Relaxed point defects in ZnGeTeO6 (P321)

Each is one defect in a periodic cell, named by the atoms that it adds and removes. Nearby atoms may have rearranged, and its site needn't be the most stable one. Unless it was free, the lattice is the bulk crystal's, which may come from another functional.

One O vacancy (Ge9O53Te9Zn9, charge +2), loosely relaxed in r2SCAN:
80
Lattice="8.4855 0 -4.5525 -4.2428 7.3487 -4.5525 4.2428 7.3487 4.5525" pbc="T T T"
O 4.185 4.069 -5.867
O -0.233 6.504 -5.798
O 1.442 9.014 -5.82
O 7.046 8.986 -5.811
O 7.23 3.878 -5.741
O 2.835 6.566 -5.673
O 5.58 6.544 -5.633
O 4.265 8.923 -5.62
Zn 5.719 4.611 -4.626
Te 4.19 7.311 -4.562
Te -4.225 7.336 -4.549
Zn 1.085 7.34 -4.528
Zn 5.82 9.857 -4.366
O 7.109 0.761 -3.48
O 4.23 5.751 -3.471
O 2.835 8.118 -3.471
O -2.887 8.159 -3.462
O 8.515 13.11 -3.464
O 5.549 8.113 -3.447
O 7.235 10.792 -3.384
O 5.667 12.983 -3.363
O 5.798 3.063 -3.304
O 2.995 3.466 -3.322
O 1.422 5.68 -3.251
O 7.015 5.785 -3.346
O -0.279 8.217 -3.309
O 8.236 8.177 -3.345
O 1.467 10.402 -3.338
O 4.199 10.618 -3.312
O 8.529 3.253 -3.2
O -1.396 5.753 -3.246
Te 8.317 4.941 -2.352
Ge 7.199 2.179 -2.261
Te 4.263 2.458 -2.313
Ge 2.94 5.102 -2.259
Ge -1.675 7.35 -2.254
Ge 6.798 7.399 -2.278
Ge 2.925 9.608 -2.31
Te -0.02 9.802 -2.291
Te 8.504 9.791 -2.338
Te 4.237 12.256 -2.267
Ge 7.179 12.452 -2.315
Te -0.005 4.906 -2.211
O 2.865 1.603 -1.286
O 4.218 4.082 -1.264
O 1.423 9.036 -1.278
O 7.091 8.969 -1.302
O 9.917 8.999 -1.293
O 2.973 11.249 -1.253
O -0.057 11.45 -1.252
O 5.748 11.659 -1.263
O 7.289 3.891 -1.18
O 1.503 4.328 -1.175
O -0.245 6.508 -1.185
O 8.233 6.464 -1.232
O 0.011 1.559 -1.087
O 11.351 6.495 -1.078
O 2.863 6.571 -1.054
O 5.607 6.564 -1.123
O 4.249 8.973 -1.117
O 1.357 13.891 -1.113
Zn 1.608 2.674 -0.037
Zn 5.82 4.654 -0.01
Zn 1.153 7.399 -0.039
Te 4.265 7.409 -0.048
Zn 9.608 7.374 0.003
Zn 5.81 10.1 0.016
Zn 1.607 12.009 0.017
O 4.359 5.802 1.014
O 2.879 8.091 1.095
O 5.617 8.184 1.058
O 8.255 8.22 1.204
O 1.524 10.376 1.207
O 2.929 3.505 1.304
O 7.096 5.762 1.252
O 4.212 10.623 1.299
O 1.47 5.583 1.49
Ge 3.171 5.198 2.191
Ge 6.839 7.361 2.255
Ge 2.96 9.586 2.279

One O vacancy (Ge9O53Te9Zn9, charge +1, atomic moments summing to 0.8 μB), loosely relaxed in r2SCAN:
80
Lattice="8.4855 0 -4.5525 -4.2428 7.3487 -4.5525 4.2428 7.3487 4.5525" pbc="T T T"
O 4.203 4.077 -5.861
O 7.229 3.88 -5.761
O -0.241 6.502 -5.785
O 1.417 8.99 -5.833
O 7.035 8.988 -5.821
O 2.847 6.562 -5.659
O 5.6 6.528 -5.624
O 4.262 8.918 -5.615
Te 4.213 7.312 -4.557
Te 8.484 14.683 -4.551
Zn 5.812 4.633 -4.545
Zn 1.092 7.355 -4.533
Zn 5.815 9.858 -4.366
O 7.095 0.753 -3.474
O 4.247 5.745 -3.469
O -2.895 8.141 -3.463
O 2.847 8.119 -3.468
O 8.51 13.109 -3.464
O 5.59 8.085 -3.448
O 8.25 8.197 -3.359
O 7.23 10.801 -3.378
O 5.746 3.027 -3.332
O 2.977 3.467 -3.325
O 1.422 5.693 -3.259
O -1.396 5.752 -3.259
O -0.284 8.223 -3.315
O 1.456 10.4 -3.336
O 4.195 10.622 -3.306
O 5.669 12.991 -3.337
O 8.469 3.226 -3.233
O 7.159 5.715 -3.239
Ge 7.181 2.215 -2.269
Te 4.237 2.453 -2.306
Ge 2.939 5.103 -2.27
Ge -1.676 7.347 -2.262
Ge 6.87 7.338 -2.279
Ge 2.912 9.609 -2.308
Te -0.036 9.811 -2.294
Te 8.503 9.797 -2.333
Te 4.236 12.259 -2.259
Ge 7.185 12.449 -2.299
Te -0.005 4.909 -2.221
Te 8.493 4.879 -2.162
O 2.833 1.607 -1.28
O 4.194 4.079 -1.266
O 1.407 9.031 -1.279
O 7.09 8.971 -1.316
O 9.928 9.005 -1.305
O -0.083 11.469 -1.279
O 7.167 3.848 -1.2
O 1.499 4.329 -1.193
O -0.25 6.513 -1.203
O 8.247 6.542 -1.179
O 2.965 11.249 -1.25
O 5.744 11.659 -1.249
O 0.004 1.555 -1.095
O 11.347 6.499 -1.085
O 2.874 6.577 -1.077
O 5.613 6.561 -1.13
O 4.25 8.978 -1.13
O 1.348 13.89 -1.111
Te 4.277 7.408 -0.069
Zn 1.537 2.691 -0.011
Zn 5.809 4.655 -0.026
Zn 1.149 7.357 -0.008
Zn 9.605 7.397 0.019
Zn 5.819 10.082 0.002
Zn 1.584 12.012 0.008
O 4.378 5.811 1.007
O 2.9 8.109 1.074
O 5.617 8.184 1.051
O 8.23 8.216 1.217
O 1.518 10.384 1.196
O 2.914 3.503 1.281
O 7.09 5.756 1.266
O 4.214 10.627 1.287
O 1.514 5.679 1.364
Ge 3.135 5.223 2.141
Ge 6.826 7.359 2.261
Ge 2.958 9.591 2.262

One Zn vacancy (Ge9O54Te9Zn8, charge -2), loosely relaxed in r2SCAN:
80
Lattice="8.4855 0 -4.5525 -4.2428 7.3487 -4.5525 4.2428 7.3487 4.5525" pbc="T T T"
O 1.454 9.06 -5.858
O 7.233 3.894 -5.776
O 4.22 4.069 -5.846
O -0.288 6.488 -5.78
O 7.071 8.977 -5.793
O 5.744 11.657 -5.765
O 2.906 6.566 -5.712
O 5.597 6.573 -5.625
O 4.232 8.942 -5.639
Zn 5.797 4.685 -4.577
Te 4.158 7.35 -4.556
Zn 5.78 10.029 -4.538
O 7.097 0.789 -3.496
O 4.241 5.763 -3.471
O 5.593 8.136 -3.477
O -2.915 8.153 -3.462
O 8.494 13.101 -3.494
O 5.743 3.068 -3.375
O 2.91 8.136 -3.396
O 8.452 3.273 -3.263
O 2.994 3.432 -3.332
O 7.093 5.745 -3.271
O -0.307 8.189 -3.309
O 8.25 8.197 -3.347
O 1.5 10.39 -3.326
O 4.217 10.635 -3.256
O 7.227 10.804 -3.344
O 5.677 13.019 -3.279
O 1.453 5.639 -3.25
O -1.421 5.729 -3.237
Ge 7.173 2.253 -2.28
Te 4.269 2.435 -2.307
Ge 2.935 5.091 -2.282
Ge -1.653 7.362 -2.266
Ge 6.812 7.354 -2.301
Ge 2.955 9.59 -2.286
Te -0.008 9.753 -2.338
Te 8.486 9.797 -2.33
Ge 7.191 12.462 -2.267
Te 0.023 4.918 -2.248
Te 8.487 4.906 -2.232
Te 4.241 12.274 -2.211
O 2.839 1.609 -1.304
O 4.207 4.089 -1.288
O 1.435 9.018 -1.273
O 7.089 8.952 -1.299
O 9.915 9.006 -1.299
O -0.03 11.411 -1.299
O 7.223 3.917 -1.216
O 1.495 4.289 -1.18
O -0.246 6.488 -1.189
O 8.244 6.514 -1.229
O 2.981 11.225 -1.211
O 5.757 11.64 -1.225
O 0.007 1.574 -1.095
O 2.874 6.56 -1.063
O 5.603 6.55 -1.093
O 11.347 6.562 -1.095
O 4.269 8.939 -1.058
O 1.34 13.893 -1.094
Zn 1.568 2.675 -0.002
Zn 5.791 4.635 0.008
Zn 9.612 7.336 0.015
Te 12.72 7.344 -0.004
Zn 1.141 7.353 -0.026
Te 4.249 7.351 0.005
Zn 5.808 10.053 0.015
Zn 1.563 12.007 -0.018
O 4.256 5.768 1.092
O 2.873 8.129 1.095
O 5.615 8.134 1.094
O 2.972 3.461 1.216
O 8.248 8.2 1.199
O 1.507 10.388 1.208
O 1.432 5.691 1.291
O 7.079 5.723 1.251
O 4.213 10.61 1.285
Ge 2.954 5.084 2.277
Ge 6.865 7.328 2.29
Ge 2.953 9.607 2.276

One Te vacancy (Ge9O54Te8Zn9, charge -6), loosely relaxed in r2SCAN:
80
Lattice="8.4855 0 -4.5525 -4.2428 7.3487 -4.5525 4.2428 7.3487 4.5525" pbc="T T T"
O 7.173 3.975 -5.795
O -0.142 6.498 -5.797
O 5.699 11.57 -5.796
O 4.158 3.978 -5.725
O 7.204 8.958 -5.726
O 1.367 9.109 -5.724
O 2.845 6.539 -5.517
O 5.641 6.541 -5.519
O 4.245 8.962 -5.52
Zn 5.762 4.641 -4.561
Zn 1.139 7.388 -4.562
Zn 5.828 10.017 -4.56
Te 4.243 7.348 -4.52
O 4.233 5.771 -3.416
O 2.882 8.146 -3.417
O 5.613 8.128 -3.416
O 5.681 3.091 -3.312
O 8.392 3.261 -3.288
O 2.939 3.454 -3.322
O 1.426 5.722 -3.271
O 7.059 5.721 -3.272
O -1.371 5.797 -3.289
O -2.865 8.174 -3.252
O -0.161 8.232 -3.311
O 8.267 8.164 -3.322
O 1.524 10.425 -3.321
O 4.242 10.6 -3.272
O 7.211 10.719 -3.311
O 5.707 12.983 -3.289
O 7.076 0.772 -3.24
O 8.514 13.09 -3.246
Ge 7.182 2.183 -2.291
Te 4.219 2.437 -2.3
Te -0.025 4.915 -2.26
Te 8.482 4.869 -2.259
Ge 2.901 5.082 -2.257
Ge 6.876 7.319 -2.257
Ge -1.698 7.385 -2.291
Ge 2.951 9.643 -2.256
Te 0.002 9.826 -2.299
Te 8.51 9.781 -2.299
Te 4.27 12.26 -2.26
Ge 7.244 12.473 -2.29
O -0.051 1.601 -1.297
O 2.841 1.62 -1.271
O 4.184 4.096 -1.288
O 11.371 6.501 -1.3
O 7.091 8.923 -1.288
O 1.455 9.025 -1.288
O 9.906 8.995 -1.27
O -0.015 11.429 -1.271
O 1.411 13.944 -1.306
O 7.201 3.878 -1.227
O 1.466 4.301 -1.246
O -0.241 6.521 -1.227
O 8.27 6.467 -1.246
O 2.992 11.277 -1.246
O 5.768 11.644 -1.227
O 5.599 6.538 -1.116
O 2.863 6.58 -1.117
O 4.267 8.928 -1.116
Zn 1.223 2.155 -0.025
Zn 5.821 4.66 -0.005
Zn 1.126 7.325 -0.006
Te 4.243 7.348 -0.011
Zn 10.261 7.327 -0.026
Zn 5.78 10.059 -0.005
Zn 1.251 12.576 -0.027
O 4.264 5.723 0.962
O 2.826 8.141 0.965
O 5.638 8.18 0.964
O 2.983 3.455 1.23
O 1.363 5.599 1.178
O 7.198 5.729 1.177
O 8.243 8.204 1.23
O 1.503 10.382 1.232
O 4.168 10.715 1.178
Ge 2.951 5.113 2.262
Ge 6.825 7.348 2.26
Ge 2.955 9.582 2.263

One Te vacancy (Ge9O54Te8Zn9, charge -5, atomic moments summing to 0.9 μB), loosely relaxed in r2SCAN:
80
Lattice="8.4855 0 -4.5525 -4.2428 7.3487 -4.5525 4.2428 7.3487 4.5525" pbc="T T T"
O 7.172 3.966 -5.79
O -0.162 6.498 -5.789
O 1.379 9.083 -5.75
O 5.718 11.593 -5.791
O 4.168 3.992 -5.741
O 7.193 8.958 -5.737
O 5.626 6.535 -5.537
O 2.848 6.558 -5.54
O 4.249 8.96 -5.529
Zn 5.766 4.645 -4.555
Zn 1.139 7.374 -4.557
Zn 5.823 10.022 -4.561
Te 4.242 7.349 -4.513
O 4.233 5.767 -3.421
O 2.879 8.144 -3.417
O 5.615 8.128 -3.42
O 7.095 0.805 -3.289
O 5.689 3.091 -3.311
O 8.406 3.267 -3.279
O 2.941 3.451 -3.325
O 1.423 5.709 -3.268
O 7.071 5.724 -3.269
O -1.375 5.789 -3.276
O -2.858 8.2 -3.251
O -0.173 8.22 -3.316
O 8.263 8.169 -3.323
O 1.521 10.415 -3.328
O 4.241 10.609 -3.274
O 7.206 10.728 -3.316
O 5.705 13.002 -3.279
O 8.495 13.097 -3.3
Ge 7.186 2.204 -2.281
Te 4.22 2.435 -2.306
Te 8.492 4.884 -2.252
Ge 2.905 5.075 -2.255
Ge 6.877 7.322 -2.255
Ge -1.695 7.377 -2.28
Ge 2.952 9.644 -2.258
Te 0.001 9.817 -2.308
Te 8.5 9.785 -2.304
Te 4.261 12.259 -2.254
Ge 7.251 12.476 -2.293
Te -0.019 4.906 -2.246
O -0.073 1.594 -1.264
O 2.832 1.611 -1.28
O 4.187 4.086 -1.284
O 11.348 6.518 -1.309
O 7.09 8.927 -1.284
O 1.451 9.026 -1.289
O 9.906 8.993 -1.277
O -0.017 11.432 -1.285
O 1.403 13.934 -1.267
O 7.213 3.884 -1.222
O 1.471 4.289 -1.234
O -0.24 6.515 -1.22
O 8.281 6.478 -1.237
O 2.988 11.273 -1.236
O 5.767 11.653 -1.229
O 5.605 6.538 -1.113
O 2.864 6.573 -1.114
O 4.268 8.929 -1.117
Zn 1.24 2.188 -0.034
Zn 5.821 4.657 -0.006
Zn 1.129 7.335 -0.007
Te 4.244 7.349 -0.02
Zn 10.211 7.321 -0.01
Zn 5.781 10.061 -0.012
Zn 1.292 12.504 -0.015
O 4.274 5.731 0.978
O 2.83 8.137 0.973
O 5.624 8.18 0.985
O 2.98 3.446 1.219
O 1.383 5.615 1.191
O 7.183 5.729 1.187
O 8.246 8.197 1.229
O 1.499 10.385 1.227
O 4.175 10.692 1.202
Ge 2.961 5.1 2.243
Ge 6.814 7.336 2.26
Ge 2.943 9.587 2.255

One Ge vacancy (Ge8O54Te9Zn9, charge -4), loosely relaxed in r2SCAN:
80
Lattice="8.4855 0 -4.5525 -4.2428 7.3487 -4.5525 4.2428 7.3487 4.5525" pbc="T T T"
O 1.444 9.025 -5.871
O 7.173 3.871 -5.799
O 4.189 4.061 -5.828
O -0.207 6.512 -5.827
O 5.74 11.677 -5.71
O 2.813 6.569 -5.627
O 4.249 8.91 -5.633
O 7.217 9.071 -5.627
O 5.525 6.405 -5.519
Zn 5.827 4.698 -4.575
Te 4.271 7.289 -4.555
Zn 5.847 9.985 -4.603
Zn 1.124 7.351 -4.498
O -2.939 8.341 -3.588
O 7.08 0.806 -3.482
O -1.34 5.612 -3.471
O 2.9 8.13 -3.486
O -0.17 8.304 -3.488
O 8.495 13.153 -3.461
O 2.989 3.438 -3.371
O 4.183 5.763 -3.364
O 5.587 8.147 -3.412
O 5.756 3.083 -3.346
O 8.432 3.319 -3.253
O 1.424 5.692 -3.271
O 8.249 8.168 -3.279
O 1.506 10.413 -3.297
O 4.24 10.61 -3.284
O 7.214 10.83 -3.32
O 5.684 13.03 -3.274
O 7.079 5.741 -3.192
Te 4.257 2.449 -2.35
Ge 7.22 2.238 -2.273
Te -0.116 5.012 -2.265
Ge 2.869 5.074 -2.256
Ge 6.815 7.354 -2.259
Ge 2.918 9.594 -2.313
Te -0.069 9.682 -2.303
Te 8.465 9.796 -2.319
Ge 7.218 12.486 -2.273
Te 8.498 4.918 -2.194
Te 4.257 12.237 -2.244
O 2.854 1.605 -1.354
O 4.184 4.045 -1.275
O 1.473 4.251 -1.276
O 1.473 8.98 -1.298
O 7.061 8.965 -1.274
O 9.894 9.018 -1.293
O 0.042 11.457 -1.31
O -0.044 1.571 -1.179
O 7.226 3.896 -1.184
O 8.245 6.51 -1.165
O 3.011 11.219 -1.237
O 5.751 11.653 -1.219
O -0.193 6.377 -1.063
O 2.859 6.541 -1.054
O 5.603 6.537 -1.067
O 11.393 6.575 -1.06
O 4.251 8.915 -1.096
O 1.364 13.908 -1.141
Zn 1.09 7.343 -0.052
Te 0.066 0.068 0.016
Zn 1.571 2.711 -0.014
Zn 5.754 4.606 0.033
Te 4.225 7.344 -0.004
Zn 9.68 7.355 -0.018
Zn 5.732 10.072 0.042
Zn 1.573 12.015 -0.001
O 4.261 5.774 1.083
O 2.849 8.122 1.067
O 5.616 8.134 1.06
O 8.269 8.198 1.173
O 1.465 10.353 1.184
O 2.957 3.487 1.256
O 7.1 5.73 1.268
O 4.216 10.599 1.289
O 1.452 5.705 1.354
Ge 2.942 9.624 2.241
Ge 2.992 5.081 2.328
Ge 6.847 7.34 2.265

One Ge vacancy (Ge8O54Te9Zn9, charge -3, atomic moments summing to 0.9 μB), loosely relaxed in r2SCAN:
80
Lattice="8.4855 0 -4.5525 -4.2428 7.3487 -4.5525 4.2428 7.3487 4.5525" pbc="T T T"
O 1.438 9.02 -5.864
O 7.178 3.875 -5.798
O 4.189 4.063 -5.832
O -0.209 6.51 -5.816
O 7.201 9.054 -5.658
O 5.745 11.673 -5.719
O 2.829 6.563 -5.631
O 4.254 8.906 -5.636
O 5.548 6.41 -5.521
Zn 5.821 4.686 -4.567
Te 4.273 7.294 -4.554
Zn 5.834 9.988 -4.602
Zn 1.139 7.348 -4.519
O -2.918 8.321 -3.586
O 7.091 0.804 -3.477
O 2.891 8.129 -3.489
O -0.17 8.297 -3.479
O 8.499 13.15 -3.462
O 2.98 3.445 -3.361
O -1.338 5.629 -3.445
O 4.192 5.766 -3.372
O 5.591 8.147 -3.422
O 5.754 3.076 -3.34
O 8.434 3.311 -3.253
O 1.421 5.699 -3.265
O 8.247 8.173 -3.292
O 1.495 10.4 -3.309
O 4.229 10.608 -3.281
O 7.212 10.822 -3.331
O 5.68 13.03 -3.275
O 7.08 5.74 -3.199
Ge 7.216 2.239 -2.269
Te 4.252 2.451 -2.347
Te -0.093 4.983 -2.258
Ge 2.882 5.083 -2.258
Ge 6.818 7.352 -2.26
Ge 2.924 9.589 -2.307
Te -0.06 9.715 -2.299
Te 8.465 9.797 -2.321
Ge 7.213 12.477 -2.282
Te 8.496 4.914 -2.196
Te 4.251 12.237 -2.245
O 2.851 1.606 -1.345
O 4.182 4.05 -1.274
O 1.471 4.267 -1.261
O 1.461 8.979 -1.302
O 7.064 8.964 -1.278
O 9.895 9.019 -1.294
O 0.029 11.452 -1.3
O -0.036 1.575 -1.172
O 7.226 3.891 -1.184
O 8.245 6.508 -1.17
O 2.995 11.225 -1.235
O 5.747 11.655 -1.221
O -0.194 6.383 -1.069
O 2.855 6.546 -1.053
O 5.601 6.538 -1.069
O 11.389 6.576 -1.063
O 4.249 8.918 -1.096
O 1.368 13.903 -1.131
Te 0.059 0.062 0.012
Zn 1.571 2.706 -0.012
Zn 5.759 4.615 0.023
Zn 1.103 7.348 -0.035
Te 4.228 7.346 -0.001
Zn 9.673 7.356 -0.015
Zn 5.745 10.068 0.031
Zn 1.569 12.021 0.003
O 4.261 5.774 1.086
O 2.85 8.125 1.068
O 5.613 8.141 1.064
O 8.265 8.2 1.179
O 1.47 10.361 1.185
O 2.961 3.486 1.251
O 1.445 5.705 1.344
O 7.096 5.732 1.272
O 4.213 10.609 1.284
Ge 2.939 9.618 2.247
Ge 2.983 5.091 2.32
Ge 6.845 7.342 2.265

One interstitial O atom (Ge9O55Te9Zn9, charge -2), loosely relaxed in r2SCAN:
82
Lattice="8.4855 0 -4.5525 -4.2428 7.3487 -4.5525 4.2428 7.3487 4.5525" pbc="T T T"
Te 4.236 7.329 -9.084
O 5.962 11.258 -6.169
O 7.122 8.921 -5.87
O 1.381 8.958 -5.877
O 4.235 4.098 -5.817
O 7.221 3.879 -5.746
O 5.619 6.56 -5.595
O 4.222 8.931 -5.627
O 2.904 6.565 -5.519
Zn 1.085 7.242 -4.672
Te 4.255 7.383 -4.497
Zn 5.789 10.143 -4.541
O 4.744 12.186 -4.526
Zn 5.887 4.691 -4.441
O 7.126 0.823 -3.49
O -2.874 8.15 -3.459
O 5.643 8.165 -3.464
O 5.681 2.994 -3.383
O 4.29 5.775 -3.42
O -0.204 8.113 -3.35
O 2.88 8.073 -3.384
O 8.233 8.276 -3.394
O 1.546 10.308 -3.361
O 7.257 10.889 -3.367
O 8.555 13.148 -3.401
O 2.93 3.461 -3.345
O 1.423 5.664 -3.256
O 8.367 3.327 -3.217
O -1.392 5.722 -3.244
O 7.142 5.722 -3.159
O 4.271 10.379 -3.161
O 5.82 13.421 -2.959
Te 4.283 12.243 -2.535
Te 0.028 9.74 -2.367
Ge 7.15 2.259 -2.286
Te 4.192 2.425 -2.34
Ge 2.951 5.111 -2.277
Ge -1.651 7.33 -2.269
Ge 6.856 7.366 -2.293
Te 8.486 9.842 -2.341
Te 0.004 4.883 -2.205
Ge 2.948 9.572 -2.217
Ge 7.224 12.504 -2.213
Te 8.527 4.883 -1.928
O 0.042 11.394 -1.358
O 2.818 1.593 -1.28
O 4.204 4.073 -1.328
O 8.246 6.696 -1.262
O 1.427 8.983 -1.261
O 7.065 9.025 -1.329
O 9.904 9.017 -1.308
O 3.022 11.273 -1.319
O 5.727 11.665 -1.321
O 3.93 13.765 -1.29
O 7.037 3.846 -1.243
O 1.505 4.299 -1.186
O -0.241 6.471 -1.186
O 0.004 1.561 -1.078
O 5.593 6.581 -1.09
O 1.338 13.881 -1.062
O 2.863 6.546 -1.041
O 11.361 6.478 -1.042
O 4.24 8.931 -1.005
Zn 5.759 10.11 -0.074
Zn 1.651 11.994 -0.09
Zn 5.718 4.607 0.025
Zn 9.621 7.331 0.026
Te 4.254 7.35 0.023
Zn 1.486 2.736 0.127
Zn 1.116 7.284 0.084
O 3.155 3.405 1.027
O 4.265 5.759 1.082
O 2.865 8.101 1.125
O 5.576 8.156 1.127
O 8.184 8.195 1.183
O 1.529 10.419 1.208
O 6.935 5.756 1.269
O 4.204 10.612 1.3
O 1.409 5.711 1.405
Ge 2.98 5.049 2.222
Ge 6.81 7.323 2.293
Ge 2.942 9.583 2.287

One interstitial O atom (Ge9O55Te9Zn9, charge -1, atomic moments summing to 0.9 μB), loosely relaxed in r2SCAN:
82
Lattice="8.4855 0 -4.5525 -4.2428 7.3487 -4.5525 4.2428 7.3487 4.5525" pbc="T T T"
O 5.813 11.452 -6.065
O 1.428 8.991 -5.854
O 7.073 8.951 -5.86
O 7.218 3.877 -5.773
O 4.228 4.078 -5.823
O -0.307 6.426 -5.782
O 5.608 6.564 -5.608
O 4.247 8.933 -5.617
O 2.918 6.552 -5.521
Zn 1.11 7.281 -4.618
Zn 5.805 4.657 -4.543
Te 4.256 7.372 -4.49
Zn 5.724 10.168 -4.5
Te 8.48 14.687 -4.548
O 5.009 12.254 -4.107
O 7.151 0.855 -3.506
O -2.874 8.148 -3.474
O 4.295 5.765 -3.42
O 2.843 8.059 -3.408
O 5.624 8.167 -3.44
O 8.233 8.223 -3.363
O 8.552 13.132 -3.437
O 5.734 3.034 -3.339
O 8.39 3.288 -3.332
O 2.966 3.449 -3.345
O -1.402 5.73 -3.251
O 1.429 5.658 -3.272
O 7.088 5.745 -3.279
O -0.232 8.149 -3.343
O 1.496 10.334 -3.341
O 7.248 10.855 -3.347
O 4.148 10.39 -3.167
O 5.867 13.545 -2.882
Te -0.022 9.77 -2.353
Te 4.231 12.207 -2.376
Ge 7.195 2.249 -2.276
Te 4.231 2.426 -2.335
Te 8.497 4.898 -2.269
Ge 2.957 5.098 -2.278
Ge -1.662 7.338 -2.269
Ge 6.839 7.354 -2.279
Te 8.486 9.81 -2.337
Te 0.001 4.888 -2.231
Ge 2.9 9.533 -2.211
Ge 7.238 12.496 -2.231
O 2.847 1.584 -1.286
O 4.219 4.062 -1.302
O 8.257 6.528 -1.28
O 1.384 8.989 -1.257
O 7.093 8.968 -1.295
O 9.906 9.002 -1.298
O -0.034 11.409 -1.326
O 5.741 11.642 -1.308
O 7.242 3.892 -1.222
O 1.507 4.296 -1.214
O -0.243 6.48 -1.207
O 2.982 11.237 -1.233
O 0.018 1.552 -1.115
O 2.88 6.548 -1.07
O 5.617 6.549 -1.082
O 11.337 6.505 -1.056
O 1.33 13.883 -1.082
O 4.239 8.906 -1.029
Zn 1.541 2.68 0.008
Zn 5.792 4.61 0
Zn 1.125 7.344 0.002
Te 4.255 7.335 0.018
Zn 9.609 7.318 -0.006
Zn 5.775 10.07 -0.038
Zn 1.59 12.004 -0.046
O 3.049 3.437 1.098
O 4.263 5.753 1.082
O 2.867 8.1 1.108
O 5.599 8.147 1.103
O 8.219 8.185 1.196
O 1.515 10.392 1.207
O 1.433 5.718 1.252
O 6.954 5.728 1.308
O 4.209 10.608 1.285
Ge 2.96 5.082 2.223
Ge 6.819 7.316 2.286
Ge 2.947 9.579 2.273

One interstitial Zn atom (Ge9O54Te9Zn10, charge +2), loosely relaxed in r2SCAN:
82
Lattice="8.4855 0 -4.5525 -4.2428 7.3487 -4.5525 4.2428 7.3487 4.5525" pbc="T T T"
O 1.452 9.046 -5.861
O 7.108 8.969 -5.879
O 4.203 4.129 -5.831
O -0.315 6.502 -5.767
O 5.746 11.683 -5.763
O 7.202 3.883 -5.745
O 2.88 6.605 -5.638
O 5.639 6.567 -5.629
O 4.267 8.945 -5.637
Zn 1.128 7.379 -4.89
Te 4.268 7.371 -4.559
Zn 5.819 10.063 -4.565
Zn 5.79 4.667 -4.523
O 7.125 0.79 -3.467
O 4.249 5.789 -3.473
O -2.854 8.169 -3.496
O 2.875 8.2 -3.459
O 5.584 8.181 -3.452
O 8.511 13.145 -3.467
O 5.753 3.031 -3.367
O 2.99 3.44 -3.376
O 8.462 3.284 -3.272
O 1.433 5.657 -3.287
O 7.097 5.772 -3.277
O -0.143 8.202 -3.334
O 8.156 8.275 -3.343
O 1.509 10.442 -3.34
O 4.226 10.674 -3.292
O 7.208 10.851 -3.335
O 5.679 13.106 -3.26
O -1.38 5.761 -3.238
Te 4.254 2.422 -2.359
Ge 7.213 2.258 -2.305
Ge 2.99 5.005 -2.302
Ge -1.676 7.37 -2.292
Zn 1.467 7.362 -2.271
Ge 6.814 7.372 -2.262
Ge 2.984 9.725 -2.28
Te -0.023 9.887 -2.348
Te 8.455 9.85 -2.296
Te 4.247 12.301 -2.264
Ge 7.192 12.487 -2.293
Te -0.028 4.838 -2.219
Te 8.469 4.901 -2.22
O 2.86 1.607 -1.3
O 4.228 4.045 -1.308
O 7.07 8.984 -1.269
O 9.885 9.006 -1.304
O 1.437 9.079 -1.284
O -0.047 11.469 -1.283
O 7.211 3.891 -1.223
O 1.513 4.282 -1.244
O -0.138 6.526 -1.23
O 8.241 6.525 -1.238
O 2.994 11.292 -1.218
O 5.737 11.715 -1.222
O 0.002 1.589 -1.106
O 2.883 6.52 -1.123
O 5.591 6.558 -1.092
O 11.337 6.604 -1.095
O 4.231 8.943 -1.096
O 1.339 13.901 -1.105
Te -0.002 0.016 -0.012
Zn 1.552 2.692 -0.014
Zn 5.802 4.68 -0.025
Te 4.243 7.365 -0.007
Zn 9.612 7.366 -0.024
Zn 5.775 10.074 -0.04
Zn 1.554 12.023 0.016
Zn 1.079 7.343 0.351
O 4.232 5.79 1.067
O 2.836 8.124 1.062
O 5.577 8.184 1.078
O 2.966 3.498 1.186
O 8.241 8.177 1.203
O 1.487 10.398 1.22
O 1.421 5.66 1.28
O 7.077 5.768 1.261
O 4.176 10.603 1.272
Ge 2.935 5.149 2.289
Ge 6.788 7.365 2.254
Ge 2.914 9.58 2.279
